Relaxed point defects in LaSbTe (P4/nmm)

Each is one defect in a periodic cell, named by the atoms that it adds and removes. Nearby atoms may have rearranged, and its site needn't be the most stable one. Unless it was free, the lattice is the bulk crystal's, which may come from another functional.

One Te vacancy (La16Sb16Te15), relaxed in r2SCAN+rVV10:
47
Lattice="-8.794 -8.794 0 0 8.794 9.6368 -17.588 17.588 19.2736" pbc="T T T"
La -7.695 -3.298 2.656
La -3.297 1.099 2.656
Te -5.497 -1.099 3.585
Te -1.035 3.234 3.667
Te -7.695 1.099 6.022
Te -3.298 5.496 6.049
La -9.878 -1.084 6.972
La -5.512 3.282 6.972
Sb -14.322 1.099 9.584
Sb -9.91 1.099 9.611
Sb -7.695 3.315 9.611
Sb -7.695 7.726 9.584
Sb -12.064 3.309 9.653
Sb -9.904 5.468 9.653
Sb -5.485 5.468 9.653
Sb -3.27 7.684 9.653
La -16.489 5.497 12.293
La -12.092 5.496 12.327
La -12.092 9.893 12.293
La -7.695 9.893 12.27
Te -18.687 3.297 13.222
Te -14.291 3.297 13.222
Te -9.893 7.695 13.222
Te -14.354 7.759 13.304
Te -16.489 5.522 15.684
Te -12.118 9.893 15.684
Te -12.092 14.29 15.686
La -9.878 12.076 16.609
La -18.771 7.611 16.657
La -14.207 7.611 16.657
La -14.207 12.175 16.657
Sb -23.067 9.893 19.248
Sb -18.656 9.893 19.22
Sb -16.489 12.06 19.22
Sb -16.489 16.472 19.248
Sb -20.914 12.103 19.29
Sb -18.698 14.318 19.29
Sb -14.279 14.318 19.29
Sb -12.12 16.478 19.29
La -16.489 18.687 21.783
La -20.886 14.29 21.964
Te -18.623 16.553 22.941
Te -14.354 20.822 22.941
Te -20.86 18.687 25.321
Te -16.489 23.058 25.321
La -23.1 16.504 26.246
La -18.771 20.969 26.294
